Relaxed point defects in Pb2Ti3O8 (C2/m)

Each is one defect in a periodic cell, named by the atoms that it adds and removes. Nearby atoms may have rearranged, and its site needn't be the most stable one. Unless it was free, the lattice is the bulk crystal's, which may come from another functional.

Cr in place of one Ti atom (CrO40Pb10Ti14, charge +1, atomic moments summing to 0.9 μB), loosely relaxed in r2SCAN+rVV10:
65
Lattice="-7.8605 -2.9997 4.7954 2.5994 -2.9997 9.6758 -6.1068 8.9991 -0.0283" pbc="T T T"
O -1.255 1.365 0.699
O -5.748 3.009 1.891
O -5.732 5.997 2.236
Ti -6.99 4.576 2.389
Ti -6.986 7.466 2.375
O -8.253 6.015 2.52
O -2.108 2.942 2.599
O -2.146 0.009 2.871
Pb -10.144 5.985 3.944
Pb -3.99 2.996 4.021
O -6.562 -1.603 4.301
O -0.473 -1.346 4.306
O -6.601 1.645 4.254
O -6.626 4.366 4.273
Ti -7.923 2.978 4.737
Ti -1.856 -0.056 4.778
Ti -13.827 5.948 4.829
O -3.113 -1.332 5.318
O -2.987 1.409 5.328
O -9.218 1.608 5.307
O -9.222 4.336 5.317
O -3.03 4.627 5.363
Pb -5.613 0.042 5.616
Pb -11.672 2.958 5.617
Pb -5.628 6.006 5.579
O -1.366 -0.008 6.727
O -7.516 2.962 6.696
O -7.444 -3.008 6.754
O -7.511 -0.038 7.027
O -7.495 5.995 6.993
Cr -8.742 -1.386 7.211
Ti -8.725 1.497 7.213
Ti -2.543 1.562 7.244
Ti -2.633 4.445 7.212
Ti -8.757 4.576 7.178
Ti -2.625 -1.531 7.272
O -3.901 -2.993 7.406
O -3.845 2.995 7.437
O -3.862 0.016 7.715
O -9.991 2.972 7.705
O -3.85 5.994 7.755
Pb -5.778 -3.007 8.833
Pb -5.742 3.045 8.819
O -8.317 -1.636 8.91
Pb 0.345 -0.057 8.889
O -2.213 -1.377 9.116
O -2.143 1.326 9.122
O -8.291 1.626 9.098
O -8.313 4.366 9.085
Ti -3.536 0.029 9.644
Ti -9.575 3.023 9.64
O -4.807 -1.352 10.147
O -4.825 1.373 10.139
O -10.916 4.349 10.142
O -4.768 4.664 10.159
Pb -7.334 -0.02 10.394
Pb -1.263 -3.006 10.472
O -9.224 3.019 11.547
O -3.13 -2.999 11.882
O -9.178 0.019 11.868
Ti -4.368 -1.56 12.038
Ti -4.434 -4.45 12.062
O -5.665 -2.996 12.215
O -5.686 0.003 12.516
O -9.986 1.651 13.955

Cr in place of one Ti atom (CrO80Pb20Ti29, atomic moments summing to 1.8 μB), loosely relaxed in r2SCAN+rVV10:
130
Lattice="10.4599 5.9994 4.8804 -1.7537 11.9987 4.8237 2.5994 -8.9991 9.6758" pbc="T T T"
O 0.384 -0.002 1.928
O 0.408 3.003 2.241
O 3.982 2.998 2.924
Pb 2.104 -0.004 4.048
Pb 2.094 6.002 4.046
O 5.659 1.641 4.334
O 5.65 4.37 4.336
O -0.45 7.364 4.31
Cr -1.751 11.996 4.824
Ti 4.352 3 4.852
O 3.059 -1.645 5.373
O 3.052 1.637 5.374
O 3.047 4.36 5.37
O 9.211 4.681 5.38
O 9.216 7.324 5.381
O 3.053 7.639 5.37
O 3.058 10.367 5.371
Pb 0.51 3.002 5.635
Pb 6.617 5.998 5.647
Pb 0.502 9.022 5.622
O 4.73 2.998 6.777
O 4.733 8.999 6.774
O 4.746 0.002 7.095
O 4.753 5.996 7.081
O 4.752 11.998 7.099
Ti 3.49 -4.558 7.275
Ti 3.486 -1.447 7.266
Ti 3.479 1.443 7.268
Ti 9.627 4.463 7.292
Ti 3.481 4.551 7.262
Ti 3.484 7.443 7.259
Ti 9.626 7.538 7.291
Ti 9.587 10.44 7.286
Ti 3.486 10.554 7.268
Ti 3.489 13.443 7.266
O 2.207 -5.993 7.439
O 2.219 -0.005 7.433
O 8.33 3.019 7.425
O 2.221 5.998 7.432
O 8.334 8.982 7.428
O 2.224 11.999 7.436
O 2.234 -2.997 7.755
O 8.33 0.008 7.774
O 2.228 3.001 7.75
O 8.346 6.002 7.779
O 2.232 8.997 7.751
O 8.336 11.994 7.775
Pb 6.449 -2.997 8.902
Pb 6.47 3.004 8.882
Pb 0.343 6.006 8.861
Pb 6.468 8.994 8.881
Pb 6.456 15.028 8.903
O 3.912 -4.364 9.167
O 3.911 -1.635 9.16
O 10.005 1.374 9.176
O 3.899 1.636 9.161
O 3.901 4.368 9.158
O 10.025 4.637 9.182
O 10.026 7.358 9.184
O 3.911 7.63 9.154
O 3.909 10.358 9.158
O 10.008 10.63 9.18
Ti 2.608 -2.999 9.679
Ti 8.707 0.008 9.7
Ti 2.601 3.004 9.681
Ti 8.709 5.999 9.696
Ti 2.61 8.992 9.678
Ti 8.707 11.998 9.7
O 1.306 -1.631 10.198
O 7.407 -1.357 10.22
O 7.406 1.37 10.224
O 1.288 1.642 10.194
O 1.287 4.362 10.195
O 7.414 4.633 10.22
O 7.414 7.365 10.218
O 1.31 7.626 10.202
O 7.403 10.635 10.218
O 7.404 13.365 10.211
Pb 4.858 -6.029 10.473
Pb 4.848 0.007 10.496
Pb 10.974 2.995 10.517
Pb 4.846 5.995 10.496
Pb 4.863 11.997 10.478
O 2.979 -2.996 11.604
O 9.084 0.003 11.628
O 2.969 2.999 11.601
O 9.085 6.001 11.627
O 2.986 8.993 11.604
O 9.079 11.998 11.623
O 9.091 -2.999 11.943
O 2.982 0.017 11.95
O 9.096 3.003 11.947
O 9.095 9.005 11.946
O 9.109 14.996 11.94
O 2.984 5.982 11.952
Ti 7.825 -4.443 12.114
Ti 7.829 -1.555 12.11
Ti 1.728 -1.441 12.093
Ti 1.691 1.462 12.089
Ti 7.833 1.558 12.118
Ti 7.836 4.449 12.116
Ti 1.689 4.536 12.094
Ti 7.834 7.558 12.113
Ti 7.827 10.447 12.113
Ti 7.825 13.559 12.104
O 6.562 -2.998 12.279
O 6.565 3.004 12.295
O 6.567 8.999 12.285
O 6.583 0.002 12.603
O 6.584 6.002 12.603
Pb 4.698 3 13.73
Pb 10.804 5.998 13.745
Pb 10.815 -0.022 13.758
O 8.255 -1.369 14.008
O 8.261 1.362 14.008
O 2.108 1.678 13.996
O 2.11 4.319 13.995
O 8.267 4.639 14.008
O 8.262 7.363 14.006
O 8.256 10.644 14.005
Ti 6.957 0.001 14.527
Ti 6.962 5.999 14.527
O 5.664 4.63 15.044
O 5.655 7.359 15.045
O 11.765 1.635 15.069
Pb 9.22 2.999 15.333
Pb 9.211 9.003 15.333
O 7.332 6.002 16.455
O 10.908 5.995 17.14
O 10.927 8.998 17.453

Mn in place of one Ti atom (MnO40Pb10Ti14, charge +3, atomic moments summing to 2 μB), loosely relaxed in r2SCAN+rVV10:
65
Lattice="-7.8605 -2.9997 4.7954 2.5994 -2.9997 9.6758 -6.1068 8.9991 -0.0283" pbc="T T T"
O -0.961 1.367 0.482
O -5.84 3.052 1.831
O -5.857 5.965 2.212
Ti -7.075 7.451 2.337
Ti -7.091 4.563 2.373
O -8.445 6.049 2.529
O -2.02 2.984 2.587
O -2.122 0.044 2.782
Pb -3.9 3.153 4
Pb -10.292 5.976 3.971
O -0.65 -1.422 4.313
O -6.514 1.722 4.293
O -6.745 4.436 4.254
O -6.173 -1.751 4.407
Ti -1.826 0.037 4.701
Ti -7.946 2.984 4.732
Mn -13.705 5.989 4.872
O -3.435 -1.354 5.16
O -9.424 4.363 5.188
O -3.238 1.356 5.278
O -9.161 1.595 5.317
Pb -5.438 0.083 5.576
Pb -11.738 2.841 5.63
Pb -5.782 5.988 5.587
O -7.582 3.093 6.649
O -1.586 -0.073 6.659
O -7.394 -3.039 6.786
O -7.659 6.027 6.879
O -7.338 0.03 7.05
Ti -2.792 -1.572 7.216
Ti -8.602 -1.442 7.177
Ti -8.625 1.44 7.204
Ti -2.616 1.55 7.234
Ti -8.878 4.554 7.182
O -4.049 -3.05 7.377
O -3.846 3.065 7.43
O -4.099 0.01 7.619
O -9.964 2.968 7.798
O -3.617 6.002 7.871
Pb -5.762 3.134 8.792
Pb -5.79 -3.15 8.924
Pb 0.466 -0.091 8.89
O -2.449 -1.392 9.026
O -8.275 4.452 9.038
O -8.347 -1.702 9.114
O -2.367 1.297 9.083
O -8.109 1.703 9.076
Ti -3.75 0.026 9.573
Ti -9.374 2.993 9.658
O -5.006 1.362 10.128
O -4.565 4.692 10.115
O -4.925 -1.404 10.192
O -10.651 1.642 10.249
O -10.698 4.318 10.296
Pb -1.294 -2.875 10.396
Pb -7.275 -0.041 10.455
O -8.906 2.997 11.716
O -3.027 -2.928 11.939
O -9.192 -0.1 11.933
Ti -4.286 -4.435 12.115
Ti -4.312 -1.534 12.06
Ti -10.421 1.404 12.084
O -5.533 -3.051 12.357
O -5.697 -0.056 12.527
O -9.716 1.712 14.022

Mn in place of one Ti atom (MnO40Pb10Ti14, charge +1, atomic moments summing to 3.8 μB), loosely relaxed in r2SCAN+rVV10:
65
Lattice="-7.8605 -2.9997 4.7954 2.5994 -2.9997 9.6758 -6.1068 8.9991 -0.0283" pbc="T T T"
O -1.128 1.308 0.564
O -5.817 2.954 1.858
O -5.658 5.941 2.229
Ti -6.934 4.555 2.382
Ti -6.892 7.429 2.377
O -8.178 6.055 2.539
O -2.08 2.933 2.597
O -1.975 -0.004 2.943
Pb -10.114 6.065 3.935
Pb -3.95 2.929 4.014
O -6.659 1.622 4.242
O -6.551 -1.64 4.258
O -0.201 -1.339 4.316
O -6.604 4.345 4.258
Ti -7.953 3.02 4.762
Mn -13.847 6.002 4.793
Ti -1.618 -0.022 4.878
O -2.913 -1.36 5.299
O -2.808 1.419 5.32
O -9.226 1.633 5.299
O -9.25 4.373 5.273
O -3.126 4.619 5.362
Pb -11.665 2.996 5.545
Pb -5.623 0.034 5.55
Pb -5.605 5.914 5.671
O -7.312 -2.997 6.721
O -7.561 3.031 6.702
O -1.324 -0.029 6.813
O -7.419 0.064 7.024
O -7.56 5.975 7.067
Ti -2.667 -1.556 7.234
Ti -8.656 -1.459 7.213
Ti -8.713 1.457 7.189
Ti -8.834 4.565 7.193
O -4.004 -2.96 7.337
Ti -2.552 1.563 7.259
Ti -2.611 4.451 7.266
O -3.865 2.977 7.432
O -3.879 0.019 7.67
O -10.076 2.994 7.654
O -3.876 5.986 7.828
Pb -5.869 -3.007 8.828
Pb -5.692 3.104 8.86
Pb 0.338 -0.117 8.952
O -8.008 -1.715 9.093
O -2.329 -1.424 9.145
O -2.217 1.306 9.142
O -8.403 1.677 9.075
O -8.498 4.423 9.095
Ti -3.584 0.005 9.596
Ti -9.715 2.986 9.567
O -4.986 -1.343 10.111
O -4.846 1.39 10.13
O -11.127 4.335 10.126
O -4.607 4.66 10.187
Pb -1.351 -3.032 10.445
Pb -7.294 0.094 10.429
O -9.32 3.045 11.491
O -3.211 -3.005 11.828
O -9.192 0.036 11.951
Ti -4.47 -4.447 12.058
Ti -4.474 -1.553 12.061
O -5.737 -3.005 12.234
O -5.696 0.013 12.516
O -9.993 1.716 13.925

Mn in place of one Ti atom (MnO40Pb10Ti14, charge -1, atomic moments summing to 3.8 μB), loosely relaxed in r2SCAN+rVV10:
65
Lattice="-7.8605 -2.9997 4.7954 2.5994 -2.9997 9.6758 -6.1068 8.9991 -0.0283" pbc="T T T"
O -1.221 1.352 0.569
O -5.735 2.985 1.903
O -5.703 5.927 2.229
Ti -7.028 4.527 2.38
Ti -6.893 7.406 2.369
Mn -0.884 1.515 2.454
O -8.24 5.991 2.529
O -2.324 3.169 2.567
O -2.069 -0.003 2.881
Pb -4.054 3.006 4.046
Pb -10.12 6.02 3.969
O -6.522 -1.641 4.278
O -0.428 -1.373 4.296
O -6.608 1.622 4.285
O -6.585 4.364 4.277
Ti -1.756 0.013 4.793
Ti -7.872 3.003 4.813
Ti -13.922 5.975 4.811
O -3.036 -1.355 5.331
O -3.037 1.356 5.338
O -9.215 1.675 5.296
O -9.188 4.383 5.308
O -3.059 4.662 5.336
Pb -5.681 0.023 5.643
Pb -11.694 3.012 5.582
Pb -5.61 5.999 5.598
O -7.315 -3.247 6.663
O -1.362 0.016 6.75
O -7.496 3.052 6.702
O -7.543 0.016 7.024
O -7.458 6.018 7.035
Ti -2.614 -1.558 7.227
Ti -8.846 1.387 7.201
Ti -2.588 1.539 7.228
Ti -2.648 4.44 7.222
Ti -8.738 4.551 7.198
O -3.888 -2.971 7.4
O -3.886 2.999 7.4
O -3.865 0.005 7.725
O -10.004 3.089 7.698
O -3.865 5.997 7.724
Pb -5.778 -2.991 8.819
Pb -5.764 2.996 8.827
Pb 0.376 -0.046 8.929
O -8.303 -1.625 9.098
O -2.195 -1.367 9.131
O -2.181 1.36 9.126
O -8.354 1.656 9.082
O -8.296 4.385 9.105
Ti -3.49 0.001 9.646
Ti -9.608 3.034 9.617
O -4.796 1.361 10.146
O -10.932 4.38 10.144
O -4.8 4.623 10.147
O -4.807 -1.357 10.166
Pb -7.373 0.026 10.371
Pb -1.232 -2.994 10.474
O -9.227 3.029 11.532
O -9.219 0 11.826
O -3.124 -2.991 11.887
Ti -4.388 -4.462 12.069
Ti -4.394 -1.56 12.051
O -5.65 -3.007 12.236
O -5.65 0.004 12.532
O -10.016 1.629 13.875

Mn in place of one Ti atom (MnO40Pb10Ti14, charge +2, atomic moments summing to 1.1 μB), loosely relaxed in r2SCAN+rVV10:
65
Lattice="-7.8605 -2.9997 4.7954 2.5994 -2.9997 9.6758 -6.1068 8.9991 -0.0283" pbc="T T T"
O -1.032 1.373 0.497
O -5.801 3.028 1.829
O -5.783 5.973 2.2
Ti -7.037 7.445 2.325
Ti -7.046 4.568 2.374
O -8.345 6.038 2.47
O -2.031 2.985 2.563
O -2.111 0.035 2.803
Pb -3.941 3.115 3.976
Pb -10.241 5.972 3.987
O -0.614 -1.41 4.319
O -6.448 1.699 4.297
O -6.659 4.422 4.257
O -6.273 -1.723 4.39
Ti -1.815 0.028 4.725
Ti -7.885 2.993 4.782
Mn -13.74 6.006 4.847
O -3.356 -1.298 5.243
O -3.222 1.362 5.288
O -9.084 1.576 5.314
O -9.296 4.308 5.271
O -2.922 4.651 5.413
Pb -5.466 0.048 5.602
Pb -11.742 2.866 5.591
Pb -5.721 6.002 5.598
O -1.539 -0.034 6.687
O -7.507 3.047 6.698
O -7.395 -3.021 6.755
O -7.611 6.024 6.923
O -7.335 0.019 7.073
Ti -2.741 -1.572 7.203
Ti -8.629 -1.44 7.181
Ti -8.631 1.443 7.214
Ti -2.642 1.561 7.226
Ti -8.862 4.532 7.187
Ti -2.623 4.431 7.256
O -4.008 -3.045 7.363
O -3.893 3.06 7.422
O -4.083 0.01 7.632
O -9.957 2.967 7.748
O -3.695 6.024 7.845
Pb -5.773 3.099 8.831
Pb -5.794 -3.098 8.88
Pb 0.454 -0.061 8.898
O -2.41 -1.383 9.039
O -8.343 -1.679 9.12
O -2.363 1.317 9.077
O -8.188 1.666 9.108
O -8.301 4.423 9.073
Ti -3.715 0.004 9.583
Ti -9.44 2.991 9.674
O -4.97 1.343 10.143
O -4.624 4.705 10.125
O -4.909 -1.401 10.197
O -10.807 4.338 10.24
Pb -1.294 -2.906 10.397
Pb -7.299 -0.034 10.473
O -9.058 3.002 11.608
O -3.049 -2.964 11.915
O -9.235 -0.055 11.907
Ti -4.321 -4.445 12.067
Ti -4.313 -1.541 12.07
O -5.553 -3.029 12.347
O -5.641 -0.047 12.559
O -9.858 1.69 14.007

Mn in place of one Ti atom (MnO40Pb10Ti14, charge -3, atomic moments summing to 3.9 μB), loosely relaxed in r2SCAN+rVV10:
65
Lattice="-7.8605 -2.9997 4.7954 2.5994 -2.9997 9.6758 -6.1068 8.9991 -0.0283" pbc="T T T"
O -1.378 1.318 0.418
O -5.735 2.963 1.893
O -5.707 5.937 2.2
Ti -6.976 4.546 2.369
Ti -6.983 7.462 2.374
O -2.225 3.164 2.594
O -8.255 5.934 2.558
O -2.176 -0.206 2.962
Pb -3.976 2.988 4.021
Pb -10.09 6.064 3.98
O -6.614 -1.642 4.291
O -0.365 -1.398 4.314
O -6.595 1.628 4.285
O -6.549 4.348 4.261
Ti -1.662 0.01 4.818
Ti -7.883 3.026 4.792
O -2.997 1.351 5.327
O -9.179 1.69 5.312
O -9.175 4.413 5.285
O -3.053 4.647 5.313
O -2.992 -1.385 5.368
Pb -5.623 0.013 5.582
Pb -11.727 3.03 5.562
Pb -5.584 5.95 5.62
O -7.446 -3.183 6.662
O -7.487 3.098 6.701
O -1.344 -0.009 6.773
O -7.361 0.196 7.02
O -7.44 6.017 7.056
Ti -2.608 -1.545 7.232
Mn -8.712 -1.429 7.2
Ti -8.739 1.417 7.203
Ti -2.618 1.561 7.227
Ti -2.619 4.441 7.241
Ti -8.736 4.568 7.217
O -3.894 -2.969 7.402
O -3.922 2.988 7.372
O -3.876 0.003 7.723
O -9.991 3.098 7.699
O -3.913 5.965 7.703
Pb -5.805 -3.001 8.805
Pb -5.767 2.952 8.797
Pb 0.327 0.027 8.88
O -2.169 -1.351 9.149
O -2.212 1.377 9.139
O -8.325 1.681 9.107
O -8.303 4.402 9.116
O -8.225 -1.681 9.188
Ti -3.5 -0.022 9.643
Ti -9.619 3.025 9.615
Ti 2.516 -2.983 9.667
O -10.962 4.369 10.136
O -4.878 4.59 10.149
O -4.817 -1.374 10.15
O -4.808 1.348 10.152
Pb -7.358 0.022 10.415
Pb -1.213 -2.984 10.501
O -9.237 3.008 11.532
O -3.118 -3.016 11.908
O -9.183 -0.009 11.855
Ti -4.408 -4.451 12.058
Ti -4.398 -1.57 12.061
O -5.693 -3.001 12.225
O -5.651 -0.021 12.541
O -10.084 1.622 13.896

Mn in place of one Ti atom (MnO40Pb10Ti14, charge -2, atomic moments summing to 4.7 μB), loosely relaxed in r2SCAN+rVV10:
65
Lattice="-7.8605 -2.9997 4.7954 2.5994 -2.9997 9.6758 -6.1068 8.9991 -0.0283" pbc="T T T"
O -1.371 1.308 0.398
O -5.735 2.958 1.896
O -5.713 5.937 2.203
Ti -6.99 4.555 2.371
Ti -6.977 7.454 2.377
O -8.26 5.939 2.55
O -2.234 3.176 2.584
O -2.17 -0.197 2.957
Pb -3.992 3.001 4.019
Pb -10.09 6.058 3.991
O -6.614 -1.639 4.282
O -0.369 -1.396 4.308
O -6.599 1.629 4.279
O -6.561 4.354 4.261
Ti -1.668 0.012 4.807
Ti -7.878 3.023 4.797
O -3 1.351 5.33
O -9.175 1.688 5.31
O -9.175 4.409 5.297
O -3.05 4.649 5.319
O -2.985 -1.39 5.374
Pb -5.614 0.018 5.582
Pb -11.726 3.03 5.569
Pb -5.593 5.955 5.609
O -7.429 -3.202 6.654
O -7.482 3.097 6.702
O -1.362 0.002 6.781
O -7.367 0.198 7.026
O -7.444 6.017 7.065
Ti -2.605 -1.56 7.229
Mn -8.721 -1.431 7.201
Ti -8.741 1.418 7.204
Ti -2.605 1.533 7.224
Ti -2.631 4.438 7.236
Ti -8.736 4.555 7.217
O -3.882 -2.971 7.412
O -3.891 2.988 7.372
O -3.873 0.003 7.721
O -10.001 3.108 7.7
O -3.886 5.97 7.688
Pb -5.802 -3 8.815
Pb -5.769 2.959 8.805
Pb 0.326 0.03 8.879
O -2.214 1.376 9.133
O -8.335 1.678 9.108
O -8.291 4.386 9.119
O -8.223 -1.685 9.211
O -2.182 -1.354 9.155
Ti -3.494 -0.022 9.646
Ti -9.624 3.029 9.607
Ti 2.527 -2.997 9.68
O -10.95 4.374 10.14
O -4.873 4.595 10.146
O -4.823 -1.365 10.158
O -4.794 1.352 10.152
Pb -7.351 0.028 10.419
Pb -1.214 -2.996 10.484
O -9.25 3.023 11.539
O -9.217 -0.007 11.848
O -3.139 -3.009 11.904
Ti -4.407 -4.452 12.064
Ti -4.401 -1.557 12.059
O -5.673 -3.004 12.222
O -5.648 -0.02 12.54
O -10.078 1.621 13.88

Mn in place of one Ti atom (MnO40Pb10Ti14, charge +4, atomic moments summing to 2.9 μB), loosely relaxed in r2SCAN+rVV10:
65
Lattice="-7.8605 -2.9997 4.7954 2.5994 -2.9997 9.6758 -6.1068 8.9991 -0.0283" pbc="T T T"
O -1.692 1.373 0.498
O -5.353 2.992 2.042
O -5.73 6.16 2.173
Mn -1.181 1.523 2.345
Ti -7.048 7.459 2.335
Ti -6.905 4.545 2.429
O -2.412 3.046 2.629
O -8.223 5.875 2.583
O -2.475 0.109 2.724
O -7.938 2.95 2.947
Pb -10.011 5.857 4.025
Pb -4.199 3.006 4.051
O -0.77 -1.275 4.172
O -0.804 1.433 4.168
O -6.671 -1.663 4.293
O -6.156 1.654 4.338
O -6.072 4.27 4.298
Ti -2 0.067 4.733
Ti -7.676 2.894 4.923
O -3.277 4.665 5.242
O -3.385 1.402 5.29
O -9.05 1.673 5.285
O -8.723 4.43 5.309
O -3.198 -1.387 5.38
Pb -11.781 3.155 5.538
Pb -5.497 6.22 5.502
Pb -5.655 -0.136 5.76
O -1.478 0.121 6.57
O -7.813 -2.891 6.659
O -7.379 2.892 6.828
O -7.772 -0.126 6.944
O -7.347 6.051 7.057
Ti -2.564 -1.569 7.185
Ti -8.87 1.363 7.22
Ti -2.843 4.434 7.218
Ti -8.507 4.549 7.225
Ti -2.732 1.568 7.264
O -4.028 2.947 7.408
O -3.73 -3.038 7.478
O -3.989 6.098 7.622
O -9.902 3.096 7.684
O -3.727 -0.089 7.88
Pb 0.355 0.12 8.721
Pb -5.549 -2.857 8.874
Pb -5.872 2.786 8.957
O -2.023 1.403 9.08
O -8.425 1.546 9.11
O -2.638 4.586 9.149
O -1.849 -1.387 9.197
O -8.109 4.32 9.199
Ti 2.42 -2.888 9.559
Ti -9.633 2.993 9.577
Ti -3.181 -0.011 9.773
O -10.814 4.431 10.104
O -5.292 4.743 10.134
O -4.424 -1.402 10.24
O -4.478 1.294 10.289
Pb -1.071 -3.02 10.418
Pb -7.587 -0.136 10.376
O -9.342 2.885 11.535
O -2.842 -3.126 11.833
O -9.396 0.047 11.78
Ti -4.222 -4.467 12.027
Ti -4.18 -1.585 12.095
O -5.394 -2.95 12.275

Mn in place of one Ti atom (MnO80Pb20Ti29, atomic moments summing to 2.9 μB), relaxed in r2SCAN+rVV10:
130
Lattice="10.4599 5.9994 4.8804 -1.7537 11.9987 4.8237 2.5994 -8.9991 9.6758" pbc="T T T"
O 0.388 -0.001 1.873
O 0.404 3.006 2.24
O 3.978 2.997 2.924
Pb 2.105 -0.001 4.041
Pb 2.091 6.001 4.049
O 5.655 1.639 4.334
O 5.646 4.366 4.334
O -0.452 7.361 4.311
Ti 4.35 2.999 4.852
Ti 4.353 8.999 4.851
O 3.054 -1.636 5.372
O 3.048 1.632 5.373
O 3.044 4.359 5.374
O 9.203 4.674 5.379
O 9.206 7.328 5.376
O 3.05 7.637 5.372
O 3.056 10.364 5.372
Pb 0.509 2.993 5.623
Pb 0.49 9.022 5.624
Pb 6.618 5.999 5.653
O 4.723 2.997 6.779
O 4.728 8.997 6.776
O 4.741 0.004 7.096
O 4.74 5.996 7.093
O 4.749 11.998 7.096
Ti 3.48 -4.556 7.273
Ti 3.482 -1.443 7.267
Ti 3.473 1.445 7.271
Ti 9.607 4.452 7.269
Ti 3.473 4.552 7.268
Ti 3.476 7.442 7.262
Ti 9.608 7.546 7.267
Ti 9.587 10.441 7.283
Ti 3.483 10.554 7.264
Ti 3.488 13.444 7.263
O 2.205 -5.993 7.436
O 2.213 -0.003 7.437
O 8.325 3.017 7.418
O 2.211 5.998 7.435
O 8.327 8.981 7.415
O 2.222 12 7.433
O 2.231 -2.997 7.753
O 8.334 0.003 7.775
O 2.221 3 7.757
O 8.349 6 7.768
O 2.225 9 7.751
O 8.335 11.993 7.775
Pb 6.449 -2.998 8.899
Pb 6.465 3.003 8.886
Pb 0.341 5.994 8.874
Pb 6.463 8.994 8.881
Pb 6.463 15.028 8.908
O 3.908 -4.36 9.164
O 3.908 -1.633 9.16
O 10.004 1.37 9.178
O 3.893 1.634 9.166
O 3.894 4.366 9.165
O 10.031 4.643 9.164
O 10.033 7.353 9.163
O 3.905 7.635 9.157
O 3.905 10.359 9.158
O 10.002 10.626 9.179
Ti 2.604 -2.996 9.678
Ti 8.706 0.002 9.701
Ti 2.594 3 9.689
Ti 8.719 5.999 9.689
Ti 2.603 8.997 9.677
Ti 8.705 11.995 9.7
O 1.307 -1.627 10.199
O 7.404 -1.36 10.221
O 7.405 1.364 10.22
O 1.28 1.645 10.216
O 1.28 4.356 10.215
O 7.417 4.634 10.212
O 7.418 7.365 10.211
O 1.305 7.628 10.201
O 7.402 10.632 10.217
O 7.402 13.36 10.213
Pb 4.847 -6.027 10.472
Pb 4.847 0.005 10.496
Pb 10.97 3.003 10.505
Pb 4.845 5.997 10.491
Pb 4.86 11.996 10.478
O 2.975 -2.994 11.603
O 9.083 -0.001 11.627
O 2.964 2.999 11.609
O 9.09 6 11.622
O 2.976 8.996 11.603
O 9.079 11.995 11.625
O 9.088 -3 11.946
O 9.099 3.001 11.943
O 9.096 9.003 11.942
O 9.106 14.991 11.945
O 2.984 0.017 11.962
O 2.986 5.983 11.959
Ti 7.822 -4.445 12.115
Ti 7.826 -1.555 12.115
Ti 1.723 -1.443 12.095
Ti 1.703 1.452 12.11
Ti 7.833 1.558 12.115
Ti 7.836 4.447 12.109
Ti 1.704 4.547 12.109
Ti 7.837 7.554 12.107
Ti 7.827 10.443 12.111
Ti 7.831 13.555 12.106
O 6.56 -2.999 12.281
O 6.57 3.004 12.282
O 6.568 8.995 12.281
O 6.581 0.003 12.602
O 6.587 6.002 12.598
Pb 4.689 3.001 13.725
Pb 10.821 -0.024 13.755
Pb 10.802 6.007 13.756
O 8.251 -1.367 14.008
O 8.257 1.362 14.007
O 2.11 1.672 14.002
O 2.113 4.324 14
O 8.265 4.64 14.004
O 8.262 7.368 14.005
O 8.255 10.635 14.007
Mn 0.85 3 14.499
Ti 6.96 6 14.526
O 5.663 4.635 15.045
O 5.655 7.361 15.044
O 11.762 1.638 15.066
Pb 9.218 2.999 15.329
Pb 9.203 9 15.337
O 7.333 6.003 16.454
O 10.907 5.995 17.14
O 10.926 9 17.505

Co in place of one Ti atom (CoO40Pb10Ti14, charge -1), relaxed in r2SCAN+rVV10:
65
Lattice="-7.8605 -2.9997 4.7954 2.5994 -2.9997 9.6758 -6.1068 8.9991 -0.0283" pbc="T T T"
O -1.268 1.334 0.501
O -5.73 2.992 1.892
O -5.707 5.986 2.193
Ti -6.946 7.469 2.306
Ti -7 4.569 2.376
O -2.135 2.986 2.543
O -8.244 6.012 2.508
O -2.112 0 2.891
Pb -3.981 2.99 4.017
Pb -10.132 6.015 3.978
O -6.571 -1.668 4.293
O -0.415 -1.362 4.285
O -6.556 1.651 4.281
O -6.565 4.377 4.267
Ti -1.703 -0.006 4.798
Ti -7.869 3.009 4.79
Co -13.96 6.001 4.764
O -3.026 -1.363 5.33
O -3.007 1.375 5.336
O -9.156 1.644 5.309
O -9.169 4.372 5.309
O -3.087 4.643 5.358
Pb -11.727 3.027 5.542
Pb -5.624 -0.021 5.579
Pb -5.603 6.001 5.6
O -7.483 -3 6.685
O -1.361 -0.006 6.75
O -7.494 3.013 6.723
O -7.459 0.021 7.028
O -7.472 5.992 7.042
Ti -8.696 -1.471 7.138
Ti -2.624 -1.551 7.221
Ti -8.748 1.439 7.211
Ti -2.609 1.56 7.225
Ti -8.746 4.552 7.212
Ti -2.667 4.469 7.298
O -3.896 -2.992 7.39
O -3.901 2.981 7.411
O -3.87 -0.015 7.711
O -10.004 3.005 7.688
O -3.873 5.999 7.754
Pb -5.764 -3.004 8.837
Pb 0.367 -0.031 8.894
Pb -5.738 3.024 8.856
O -8.27 -1.646 9.082
O -2.2 -1.373 9.128
O -2.207 1.353 9.127
O -8.354 1.627 9.1
O -8.339 4.366 9.106
Ti -3.498 -0.009 9.646
Ti -9.656 3.007 9.638
O -4.781 4.669 10.142
O -4.804 -1.375 10.169
O -4.81 1.352 10.154
O -10.949 4.359 10.155
Pb -7.379 0.011 10.42
Pb -1.239 -3.014 10.456
O -9.247 3.004 11.545
O -3.12 -3.009 11.924
O -9.226 0.012 11.893
Ti -4.414 -4.471 12.127
Ti -4.366 -1.567 12.06
O -5.654 -2.986 12.245
O -5.636 0.01 12.543
O -10.083 1.668 13.935
